Relaxed surfaces of MgBiCa (P4/nmm)

Miller indices refer to the conventional cell with roughly a = 4.5 Å, c = 8.3 Å. A slab's termination, or an adsorbate's site, needn't be the most stable one. Unless it was free, the lattice is the bulk crystal's, which may come from another functional.

A (111) slab (8 Bi, 8 Ca and 8 Mg atoms, net moment 3.9 μB), relaxed in r2SCAN+rVV10 with the first 12 atoms held:
24
Lattice="6.4186 0 0 3.2093 8.8723 0 0 0 25.4832" pbc="T T F"
Bi 3.209 0.198 10.502
Ca 6.419 0.942 10.791
Mg 4.814 6.551 11.246
Mg 8.023 6.551 11.246
Ca 3.209 3.287 11.701
Bi 6.419 4.031 11.989
Bi 3.209 7.909 13.494
Ca 6.419 8.653 13.783
Mg 4.814 5.39 14.238
Mg 8.023 5.39 14.238
Ca 6.419 2.126 14.693
Bi 3.209 2.87 14.981
Bi 6.419 1.323 7.518
Ca 3.209 1.958 7.823
Mg 4.932 7.714 7.994
Mg 7.905 7.714 7.994
Ca 6.419 4.406 8.701
Bi 3.209 5.306 8.881
Bi 6.419 6.634 16.603
Ca 3.209 7.534 16.783
Mg 1.723 4.226 17.49
Mg 4.695 4.226 17.49
Ca 3.209 1.11 17.66
Bi 6.419 1.745 17.965

A (112) slab (10 Bi, 10 Ca and 10 Mg atoms, net moment 3.4 μB), relaxed in r2SCAN+rVV10 with the first 8 atoms held:
30
Lattice="6.4186 0 0 0 10.4698 0 0 0 26.1549" pbc="T T F"
Ca 3.209 7.825 11.038
Ca 0 9.812 12.581
Mg 1.605 2.6 13.077
Mg 4.814 2.6 13.077
Bi 3.209 5.227 13.085
Bi 3.209 10.443 13.07
Ca 0 5.857 13.574
Ca 3.209 7.845 15.116
Ca 0 3.555 7.608
Mg 1.507 6.644 7.834
Mg 4.912 6.644 7.834
Bi 3.209 9.088 7.958
Bi 3.209 4.2 8.134
Ca 0 9.551 8.403
Ca 3.209 1.256 9.879
Bi 0 1.748 10.177
Bi 0 7.144 10.631
Mg 1.553 4.462 10.654
Mg 4.865 4.462 10.654
Mg 1.553 0.737 15.501
Mg 4.865 0.737 15.501
Bi 0 8.525 15.524
Bi 0 3.452 15.978
Ca 3.209 3.944 16.276
Ca 0 6.119 17.752
Bi 3.209 0.999 18.02
Bi 3.209 6.581 18.197
Mg 1.507 9.025 18.321
Mg 4.912 9.025 18.321
Ca 0 1.645 18.547

A (103) slab (10 Bi, 10 Ca and 10 Mg atoms, net moment 1.2 μB), relaxed in r2SCAN+rVV10 with the first 10 atoms held:
30
Lattice="4.5386 0 0 0 15.9314 0 0 0 25.624" pbc="T T F"
Ca 1.135 1.831 10.942
Mg 3.404 7.204 11.045
Mg 1.135 5.264 12.223
Ca 3.404 10.637 12.326
Bi 3.404 0.305 12.802
Bi 1.135 8.284 12.822
Ca 1.135 13.883 13.298
Mg 3.404 3.325 13.401
Mg 1.135 1.385 14.579
Ca 3.404 6.758 14.682
Mg 1.135 13.255 7.472
Ca 3.404 2.265 7.598
Bi 1.135 0.185 8.217
Bi 3.404 8.363 8.341
Mg 3.404 11.361 8.344
Ca 1.135 5.838 8.51
Ca 3.404 14.494 9.805
Mg 1.135 9.268 9.884
Bi 3.404 4.227 10.272
Bi 1.135 12.163 10.558
Bi 3.404 12.357 15.066
Bi 1.135 4.362 15.352
Mg 3.404 15.253 15.74
Ca 1.135 10.026 15.819
Ca 3.404 2.751 17.114
Bi 1.135 0.226 17.283
Mg 1.135 13.16 17.28
Bi 3.404 8.405 17.407
Ca 1.135 6.324 18.026
Mg 3.404 11.265 18.152

A (213) slab (14 Bi, 14 Ca and 14 Mg atoms, net moment 1.4 μB), relaxed in r2SCAN+rVV10:
42
Lattice="10.1487 0 0 -2.0297 10.2712 0 0 0 25.6448" pbc="T T F"
Mg 7.782 1.517 7.725
Ca 4.605 8.423 7.702
Bi 7.613 9.627 7.793
Bi 8.762 4.149 8.225
Ca 1.566 5.676 8.238
Mg 0.756 2.151 8.251
Ca 0.545 9.749 8.902
Mg 3.535 2.81 8.957
Bi 4.6 5.605 9.317
Bi 5.585 0.657 9.445
Ca 7.623 6.904 9.775
Mg 6.628 3.461 10.137
Ca 8.744 0.512 10.834
Bi 0.455 7.191 10.77
Mg -0.263 4.145 11.078
Bi 1.623 1.703 11.307
Ca 3.495 7.963 11.441
Mg 2.799 4.565 11.947
Mg 5.641 5.133 12.426
Ca 4.616 1.604 12.532
Bi 6.543 8.117 12.678
Bi 7.665 2.713 12.967
Ca -0.557 9.226 13.113
Mg 8.567 5.696 13.219
Mg 1.261 6.265 13.698
Ca 0.564 2.866 14.204
Bi 2.436 9.127 14.338
Mg 4.323 6.684 14.567
Ca 7.494 0.047 14.81
Bi 3.605 3.639 14.875
Mg 7.581 7.369 15.508
Ca 6.585 3.926 15.87
Bi -1.526 10.173 16.2
Bi -0.54 5.225 16.328
Ca 3.515 1.081 16.743
Mg 0.524 8.02 16.688
Ca 2.494 5.154 17.406
Bi 5.446 6.681 17.42
Mg 3.303 8.679 17.393
Bi 6.595 1.202 17.851
Ca 9.603 2.407 17.943
Mg 6.426 9.313 17.92

A (213) slab (14 Bi, 14 Ca and 14 Mg atoms, net moment 1.3 μB), relaxed in r2SCAN+rVV10:
42
Lattice="10.1487 0 0 -2.0297 10.2712 0 0 0 25.6448" pbc="T T F"
Mg 7.819 1.55 7.717
Ca 4.671 8.441 7.69
Bi 7.654 9.665 7.793
Bi 8.795 4.181 8.244
Mg 0.787 2.189 8.288
Ca 1.625 5.669 8.261
Ca 0.564 9.799 8.923
Mg 3.56 2.843 9.053
Bi 4.666 5.636 9.321
Bi 5.612 0.658 9.422
Ca 7.671 6.936 9.78
Mg 6.652 3.45 10.12
Bi 0.506 7.242 10.741
Ca 8.754 0.512 10.836
Mg -0.219 4.207 11.098
Bi 1.605 1.697 11.332
Ca 3.532 7.967 11.437
Mg 2.826 4.545 11.996
Mg 5.648 5.156 12.388
Ca 4.61 1.603 12.524
Bi 6.571 8.11 12.704
Bi 7.637 2.72 12.941
Ca -0.551 9.227 13.121
Mg 8.56 5.674 13.257
Mg 1.233 6.285 13.648
Ca 0.527 2.863 14.208
Bi 2.454 9.133 14.313
Mg 4.279 6.623 14.547
Ca 7.484 0.046 14.808
Bi 3.554 3.588 14.904
Mg 7.556 7.38 15.525
Ca 6.537 3.894 15.864
Bi -1.553 10.172 16.222
Bi -0.606 5.194 16.324
Mg 0.5 7.987 16.592
Ca 3.496 1.031 16.721
Ca 2.435 5.161 17.384
Bi 5.413 6.649 17.401
Mg 3.272 8.641 17.356
Bi 6.554 1.165 17.852
Mg 6.389 9.28 17.927
Ca 9.537 2.389 17.955

A (213) slab (22 Bi, 22 Ca and 22 Mg atoms, net moment 9.5 μB), relaxed in r2SCAN+rVV10:
66
Lattice="10.1487 0 0 -2.0297 10.2712 0 0 0 32.1831" pbc="T T F"
Mg 7.75 1.493 7.686
Ca 4.59 8.4 7.751
Bi 7.596 9.616 7.768
Bi 8.682 4.165 8.102
Mg 0.705 2.148 8.222
Ca 1.521 5.642 8.245
Ca 0.509 9.703 8.911
Mg 3.444 2.797 9.005
Bi 5.536 0.651 9.406
Bi 4.553 5.595 9.493
Ca 7.626 6.923 9.763
Mg 6.572 3.439 10.043
Ca 8.662 0.435 10.821
Mg -0.395 4.039 10.925
Bi 0.484 7.114 10.863
Bi 1.536 1.608 11.261
Ca 3.513 8.1 11.452
Mg 2.511 4.582 11.653
Ca 4.559 1.648 12.448
Mg 5.556 5.16 12.431
Bi 6.563 8.016 12.748
Bi 7.595 2.833 12.844
Ca -0.511 9.222 13.111
Mg 8.699 5.756 13.208
Mg 1.445 6.271 13.937
Ca 0.516 2.883 14.09
Bi 2.516 9.184 14.399
Bi 3.58 4.014 14.54
Ca 7.598 0.15 14.788
Mg 4.542 6.925 14.864
Ca 6.61 4.035 15.741
Mg 7.595 7.523 15.667
Bi 0.507 0.143 15.984
Bi -0.507 5.229 16.199
Ca 3.538 1.337 16.442
Mg 0.524 8.12 16.516
Mg 3.577 8.718 17.319
Ca 2.551 5.222 17.395
Bi 6.568 1.358 17.643
Bi 5.603 6.459 17.784
Ca 9.633 2.489 18.093
Mg 6.674 9.372 18.246
Mg -0.58 9.887 18.975
Ca 8.63 6.421 19.072
Bi 2.553 2.539 19.339
Bi 1.556 7.628 19.436
Ca 5.59 3.724 19.735
Mg 4.593 0.212 19.752
Mg 7.637 0.79 20.53
Ca 4.606 7.544 20.732
Bi 8.613 3.764 20.922
Mg 0.395 1.333 21.258
Bi 7.635 8.529 21.32
Ca 1.486 4.937 21.362
Mg 3.577 1.933 22.14
Ca 0.493 8.721 22.42
Bi 3.566 10.048 22.69
Bi 4.612 4.721 22.777
Mg 6.705 2.575 23.178
Ca 7.61 5.94 23.272
Ca 6.598 10.001 23.938
Mg 9.444 3.224 23.961
Bi 1.466 1.207 24.081
Bi 0.523 6.027 24.415
Ca 3.529 7.243 24.432
Mg 2.399 3.879 24.497

A (211) slab (12 Bi, 12 Ca and 12 Mg atoms, net moment 7.7 μB), relaxed in r2SCAN+rVV10 with the first 14 atoms held:
36
Lattice="9.4349 0 0 4.3666 9.1613 0 0 0 26.4615" pbc="T T F"
Ca 6.366 5.398 11.066
Ca 0.885 0.14 11.453
Mg 11.072 8.776 11.752
Bi 10.713 3.326 12.248
Bi 8.157 7.917 12.242
Mg 7.797 2.467 12.738
Ca 4.183 1.941 13.038
Ca 3.069 5.845 13.424
Mg 8.889 5.319 13.724
Bi 5.974 4.46 14.214
Bi 12.896 9.031 14.219
Mg 9.981 8.172 14.709
Ca 6.366 7.646 15.009
Ca 10.32 2.389 15.395
Mg 11.1 6.705 7.696
Ca 5.217 7.051 7.748
Bi 1.285 1.026 8.299
Bi 8.358 5.628 8.296
Mg 7.808 0.109 8.608
Ca 8.553 8.807 9.132
Ca 3.039 3.544 9.446
Mg 8.906 3.039 9.586
Bi 6.087 2.156 10.201
Bi 3.497 6.666 10.386
Mg 9.962 5.945 10.776
Mg 6.725 1.842 15.686
Bi 3.755 1.12 16.076
Bi 10.599 5.63 16.26
Mg 7.78 4.747 16.875
Ca 4.213 4.243 17.016
Ca 12.5 8.14 17.329
Mg 8.878 7.677 17.853
Bi 8.328 2.158 18.165
Bi 5.967 6.76 18.163
Ca 2.035 0.735 18.714
Mg 5.587 1.081 18.766

A (214) slab (16 Bi, 16 Ca and 16 Mg atoms, net moment 7.6 μB), relaxed in r2SCAN+rVV10 with the first 18 atoms held:
48
Lattice="10.1487 0 0 4.0595 11.5903 0 0 0 26.198" pbc="T T F"
Bi 4.567 0.202 11.28
Mg 7.612 8.886 11.288
Ca 7.612 1.482 11.445
Ca 6.597 5.411 11.856
Bi 9.641 6.691 12.021
Mg 10.656 9.597 12.013
Bi 10.656 1.624 12.728
Mg 13.701 10.308 12.737
Ca 3.552 2.904 12.894
Ca 2.537 6.833 13.304
Bi 5.582 8.113 13.47
Mg 6.597 11.019 13.461
Mg 5.582 0.14 14.185
Bi 6.597 3.046 14.177
Ca 9.641 4.326 14.342
Ca 8.626 8.254 14.753
Mg 8.626 0.851 14.91
Bi 11.671 9.535 14.918
Mg 2.477 5.065 7.579
Ca 8.766 1.402 7.689
Bi 1.614 2.226 7.749
Mg 5.322 5.881 8.116
Bi 6.632 8.554 8.535
Ca 9.575 10.149 8.612
Ca 4.537 2.668 8.873
Mg 8.802 6.596 8.99
Bi 7.525 3.877 9.148
Mg 11.612 7.348 9.622
Bi 12.666 10.267 9.76
Ca 5.625 11.538 9.923
Ca 10.648 3.979 10.258
Mg 4.522 8.147 10.576
Bi 3.539 5.275 10.708
Bi 2.55 4.461 15.49
Mg 1.568 1.59 15.622
Ca 5.589 5.758 15.94
Ca 4.523 9.789 16.275
Bi 7.632 11.06 16.438
Mg 4.626 2.389 16.576
Bi 8.713 5.86 17.05
Mg 7.436 3.141 17.208
Ca 11.701 7.069 17.325
Ca 10.722 11.179 17.586
Bi 9.606 1.183 17.663
Mg 10.916 3.856 18.082
Bi 4.475 7.511 18.449
Ca 7.472 8.335 18.508
Mg 3.612 4.672 18.619

A (212) slab (12 Bi, 12 Ca and 12 Mg atoms, net moment 7.7 μB), relaxed in r2SCAN+rVV10 with the first 14 atoms held:
36
Lattice="9.4349 0 0 -2.1833 9.9111 0 0 0 26.1502" pbc="T T F"
Ca 8.137 0.234 11.154
Ca -0.184 7.754 11.352
Mg 4.523 0.477 11.708
Bi 6.346 2.957 11.714
Bi 1.607 0.874 12.614
Mg 3.431 3.354 12.62
Ca 5.954 5.988 12.976
Ca -0.184 3.597 13.174
Mg 2.339 6.231 13.531
Bi 4.163 8.711 13.536
Bi -0.576 6.628 14.436
Mg 1.248 9.108 14.442
Ca 5.954 1.831 14.799
Ca 7.068 9.351 14.996
Ca -1.375 8.767 7.859
Bi 8.43 1.412 7.959
Mg 4.54 9.017 8.354
Mg 5.481 1.961 8.828
Bi 1.675 9.272 8.871
Ca 7.996 4.295 9.335
Ca 1.947 1.999 9.552
Mg 4.434 4.54 9.679
Bi 6.235 7.012 9.747
Bi 1.578 5.024 10.691
Mg 3.327 7.494 10.819
Mg 2.443 2.091 15.331
Bi 4.192 4.56 15.459
Bi -0.465 2.573 16.403
Mg 1.336 5.045 16.471
Ca 3.823 7.586 16.598
Ca 7.209 5.29 16.815
Bi 4.095 0.313 17.279
Mg 0.289 7.624 17.323
Mg 1.23 0.567 17.797
Bi 6.775 8.173 18.191
Ca 7.145 0.818 18.291

A (105) slab (14 Bi, 14 Ca and 14 Mg atoms, net moment 4.7 μB), relaxed in r2SCAN+rVV10 with the first 13 atoms held:
42
Lattice="4.5386 0 0 0 24.1536 0 0 0 25.5276" pbc="T T F"
Mg 1.135 3.899 11.023
Mg 3.404 1.767 11.8
Bi 1.135 6.743 12.2
Ca 3.404 9.148 12.173
Ca 1.135 16.406 12.205
Bi 3.404 18.812 12.178
Mg 1.135 23.788 12.578
Mg 3.404 21.656 13.355
Ca 3.404 4.884 13.727
Bi 3.404 14.547 13.732
Bi 1.135 2.479 13.755
Ca 1.135 12.142 13.76
Mg 1.135 19.524 14.132
Ca 3.404 21.646 7.546
Ca 1.135 5.289 7.734
Bi 1.135 19.63 7.73
Bi 3.404 7.702 7.881
Mg 1.135 12.744 7.96
Mg 3.404 10.675 8.454
Ca 3.404 17.576 8.651
Bi 3.404 3.258 8.874
Ca 1.135 0.892 9.076
Bi 1.135 15.36 9.241
Mg 1.135 8.29 9.575
Mg 3.404 5.953 10.316
Ca 3.404 13.514 10.458
Bi 3.404 23.149 10.58
Bi 1.135 11.019 10.714
Ca 1.135 20.679 10.669
Mg 3.404 17.301 14.842
Bi 3.404 10.273 15.053
Ca 3.404 0.634 15.393
Ca 1.135 7.901 15.431
Bi 1.135 22.303 15.429
Mg 1.135 14.892 15.912
Mg 3.404 12.893 16.604
Bi 1.135 17.82 16.588
Ca 3.404 20.282 16.678
Bi 3.404 6.081 16.767
Ca 1.135 3.92 16.909
Mg 1.135 10.965 17.353
Mg 3.404 8.922 17.851

A (311) slab (16 Bi, 16 Ca and 16 Mg atoms, net moment 7.6 μB), relaxed in r2SCAN+rVV10 with the first 18 atoms held:
48
Lattice="9.4349 0 0 -2.885 12.7707 0 0 0 26.763" pbc="T T F"
Bi 3.461 5.483 11.616
Ca -2 11.51 11.752
Mg 0.546 4.559 11.967
Mg 3.821 10.944 11.967
Ca 6.366 3.993 12.182
Bi 0.906 10.02 12.319
Bi 1.278 1.764 13.03
Ca 5.252 7.791 13.166
Mg 7.797 0.84 13.382
Mg 1.637 7.225 13.382
Ca 4.183 0.274 13.597
Bi -1.278 6.301 13.733
Bi 5.644 10.816 14.444
Ca 3.069 4.072 14.581
Mg -0.546 3.506 14.796
Mg 2.729 9.891 14.796
Ca -0.885 9.326 15.011
Bi 5.974 2.582 15.147
Mg 3.92 9.434 7.644
Ca -1.964 9.844 7.749
Bi 1.132 8.387 8.05
Bi 1.345 0.07 8.772
Mg 1.678 5.588 8.838
Mg 4.975 11.859 8.917
Ca 5.367 6.047 9.002
Ca 1.349 11.364 9.373
Bi -1.024 4.547 9.498
Mg 8.964 1.824 10.35
Ca 3.058 2.437 10.26
Bi 5.784 9.002 10.298
Mg 2.773 8.299 10.547
Ca -0.741 7.601 10.732
Bi 6.133 0.893 10.818
Bi 3.302 7.172 15.945
Ca 0.741 0.464 16.031
Mg 3.777 12.536 16.216
Mg 0.471 6.241 16.414
Ca 6.377 5.628 16.503
Bi 0.766 11.834 16.465
Bi 1.024 3.518 17.265
Ca 5.2 9.472 17.39
Ca 4.068 2.018 17.761
Mg 1.575 8.977 17.846
Mg 7.757 2.477 17.925
Bi -1.345 7.995 17.991
Bi 5.418 12.448 18.713
Ca -0.921 10.992 19.014
Mg 2.63 11.402 19.119

A (105) slab (14 Bi, 14 Ca and 14 Mg atoms, net moment 3.9 μB), relaxed in r2SCAN+rVV10 with the first 14 atoms held:
42
Lattice="4.5386 0 0 0 24.1536 0 0 0 25.9324" pbc="T T F"
Mg 1.135 3.899 11.023
Mg 3.404 1.767 11.8
Bi 1.135 6.743 12.2
Ca 3.404 9.148 12.173
Ca 1.135 16.406 12.205
Bi 3.404 18.812 12.178
Mg 1.135 23.788 12.578
Mg 3.404 21.656 13.355
Ca 3.404 4.884 13.727
Bi 3.404 14.547 13.732
Bi 1.135 2.479 13.755
Ca 1.135 12.142 13.76
Mg 1.135 19.524 14.132
Mg 3.404 17.392 14.909
Ca 3.404 21.629 7.533
Bi 1.135 19.598 7.752
Mg 1.135 12.513 8.113
Mg 3.404 10.406 8.625
Ca 3.404 17.51 8.632
Ca 1.135 0.959 9.098
Bi 1.135 15.268 9.212
Bi 3.404 3.446 9.306
Mg 1.135 8.387 9.348
Mg 3.404 6.342 10.072
Ca 3.404 13.485 10.52
Bi 3.404 23.169 10.577
Ca 1.135 20.666 10.663
Bi 1.135 11.043 10.84
Bi 3.404 10.247 15.092
Ca 3.404 0.625 15.269
Ca 1.135 7.806 15.413
Bi 1.135 22.275 15.355
Mg 1.135 14.948 15.861
Mg 3.404 12.903 16.584
Bi 1.135 17.844 16.626
Bi 3.404 6.023 16.72
Ca 3.404 20.331 16.835
Ca 1.135 3.78 17.301
Mg 1.135 10.884 17.307
Mg 3.404 8.777 17.82
Bi 3.404 1.692 18.181
Ca 1.135 23.816 18.399

A (104) slab (12 Bi, 12 Ca and 12 Mg atoms, net moment 6.5 μB), relaxed in r2SCAN+rVV10 with the first 12 atoms held:
36
Lattice="4.5386 0 0 0 19.9501 0 0 0 25.3917" pbc="T T F"
Bi 3.404 11.159 11.274
Mg 1.135 16.152 11.285
Ca 1.135 8.763 11.488
Ca 3.404 1.525 12.022
Mg 3.404 14.087 12.225
Bi 1.135 19.079 12.236
Bi 3.404 7.029 13.155
Mg 1.135 12.022 13.166
Ca 1.135 4.633 13.37
Ca 3.404 17.345 13.903
Mg 3.404 9.957 14.107
Bi 1.135 14.949 14.118
Mg 1.135 4.667 7.491
Bi 3.404 19.639 7.845
Ca 1.135 17.217 7.942
Mg 3.404 2.692 8.14
Ca 3.404 9.551 8.305
Bi 1.135 7.434 8.578
Bi 3.404 15.258 9.249
Mg 1.135 0.425 9.486
Ca 1.135 12.893 9.571
Ca 3.404 5.641 9.977
Bi 1.135 3.234 10.435
Mg 3.404 18.115 10.426
Bi 3.404 2.925 14.957
Mg 1.135 7.994 14.966
Ca 1.135 0.517 15.415
Ca 3.404 13.216 15.821
Mg 3.404 5.733 15.906
Bi 1.135 10.85 16.143
Bi 3.404 18.674 16.814
Ca 1.135 16.557 17.087
Mg 1.135 3.467 17.252
Ca 3.404 8.891 17.45
Bi 1.135 6.47 17.547
Mg 3.404 1.491 17.9

A (106) slab (16 Bi, 16 Ca and 16 Mg atoms, net moment 5.9 μB), relaxed in r2SCAN+rVV10 with the first 18 atoms held:
48
Lattice="4.5386 0 0 0 28.4603 0 0 0 24.9131" pbc="T T F"
Ca 1.135 4.825 10.692
Bi 3.404 7.228 10.796
Mg 3.404 14.346 10.808
Mg 1.135 12.175 11.467
Bi 1.135 19.294 11.479
Ca 3.404 21.697 11.583
Ca 1.135 0.482 12.011
Bi 3.404 2.885 12.115
Mg 3.404 10.004 12.127
Mg 1.135 7.832 12.786
Bi 1.135 14.951 12.798
Ca 3.404 17.354 12.902
Ca 1.135 24.6 13.33
Mg 3.404 5.661 13.446
Bi 3.404 27.003 13.434
Mg 1.135 3.49 14.105
Bi 1.135 10.608 14.117
Ca 3.404 13.011 14.221
Ca 3.404 5.925 7.628
Bi 1.135 3.89 7.723
Mg 1.135 25.277 7.709
Mg 3.404 23.153 8.096
Ca 1.135 13.74 8.236
Ca 3.404 1.771 8.51
Bi 3.404 16.187 8.451
Mg 1.135 21.112 8.702
Bi 1.135 27.961 8.962
Mg 3.404 19.068 9.296
Ca 1.135 9.214 9.351
Bi 3.404 11.647 9.355
Mg 1.135 16.603 10.226
Ca 3.404 26.112 10.166
Bi 1.135 23.66 10.361
Bi 3.404 22.636 14.552
Mg 3.404 1.233 14.687
Ca 1.135 20.184 14.747
Bi 1.135 6.19 15.558
Ca 3.404 8.622 15.562
Mg 1.135 27.229 15.617
Bi 3.404 18.336 15.951
Mg 3.404 25.184 16.211
Ca 1.135 16.065 16.403
Bi 1.135 1.649 16.463
Ca 3.404 4.096 16.677
Mg 1.135 23.144 16.817
Bi 3.404 13.946 17.19
Mg 3.404 21.019 17.205
Ca 1.135 11.911 17.285

A (212) slab (12 Bi, 12 Ca and 12 Mg atoms, net moment 3.8 μB), relaxed in r2SCAN+rVV10 with the first 12 atoms held:
36
Lattice="9.4349 0 0 -2.1833 9.9111 0 0 0 25.0523" pbc="T T F"
Bi 1.607 0.874 11.154
Mg 3.431 3.354 11.16
Ca 5.954 5.988 11.516
Ca -0.184 3.597 11.714
Mg 2.339 6.231 12.071
Bi 4.163 8.711 12.076
Bi -0.576 6.628 12.976
Mg 1.248 9.108 12.982
Ca 5.954 1.831 13.339
Ca 7.068 9.351 13.536
Mg 2.339 2.074 13.893
Bi 4.163 4.554 13.898
Mg 5.646 1.973 7.287
Bi 2.069 9.351 7.659
Ca 8.085 4.224 7.977
Ca 2.153 1.952 8.108
Mg 4.672 4.57 8.177
Bi 6.441 7.021 8.433
Mg 3.618 7.495 9.193
Ca 8.034 0.253 9.342
Bi 1.807 5.077 9.309
Ca -0.124 7.821 9.737
Mg 4.569 0.534 10.307
Bi 6.375 2.954 10.395
Bi 8.83 2.474 14.657
Mg 1.201 4.894 14.746
Ca 3.711 7.518 15.315
Bi 3.963 0.351 15.743
Ca 7.171 5.175 15.711
Mg -0.031 7.844 15.859
Bi 6.581 8.318 16.619
Mg 1.098 0.858 16.876
Ca 3.617 3.476 16.944
Ca 7.12 1.204 17.076
Bi 1.518 5.988 17.393
Mg 0.124 3.455 17.765

A (321) slab (18 Bi, 18 Ca and 18 Mg atoms, net moment 9.6 μB), relaxed in r2SCAN+rVV10 with the first 20 atoms held:
54
Lattice="10.4698 0 0 0.6324 13.0772 0 0 0 25.9765" pbc="T T F"
Ca 6.841 11.841 11
Ca 10.796 10.878 11.243
Mg 9.486 3.592 11.433
Bi 2.924 8.894 11.746
Bi 8.178 8.909 11.742
Mg 0.984 1.134 12.055
Ca 10.776 6.925 12.244
Ca 4.261 5.962 12.488
Mg 3.584 11.753 12.677
Bi 1.643 3.993 12.986
Bi 6.859 3.978 12.99
Mg 5.551 9.295 13.299
Ca 4.241 2.009 13.489
Ca 8.196 1.046 13.732
Mg 7.519 6.837 13.922
Bi 0.957 12.14 14.235
Bi 6.211 12.154 14.231
Mg 9.486 4.379 14.544
Ca 8.808 10.17 14.733
Ca 2.294 9.208 14.977
Ca 8.846 12.507 7.75
Mg 7.464 4.723 7.908
Bi 6.259 10.469 8.025
Bi 0.995 10.638 7.999
Mg 9.511 2.693 8.247
Ca 8.878 8.707 8.619
Mg 0.877 0.479 8.728
Ca 2.292 7.754 8.813
Bi 10.153 5.756 9.105
Bi 4.95 5.696 9.158
Mg 3.68 11.054 9.253
Ca 2.209 3.739 9.753
Ca 6.175 2.665 10.101
Mg 5.593 8.523 10.124
Bi 3.446 0.691 10.422
Bi 8.724 0.677 10.631
Mg 7.524 6.025 10.832
Mg 0.978 1.946 15.144
Bi 10.248 7.294 15.345
Bi 5.056 7.28 15.555
Ca 2.327 5.306 15.875
Mg 3.542 12.525 15.852
Ca 6.293 4.232 16.224
Mg 5.454 9.994 16.724
Bi 3.553 2.275 16.818
Bi 8.819 2.216 16.872
Ca 6.21 0.218 17.164
Mg 7.625 7.492 17.248
Ca 10.726 12.342 17.358
Mg 9.461 5.278 17.729
Bi 8.14 10.41 17.978
Bi 2.876 10.579 17.951
Mg 1.038 3.248 18.068
Ca 10.758 8.541 18.226
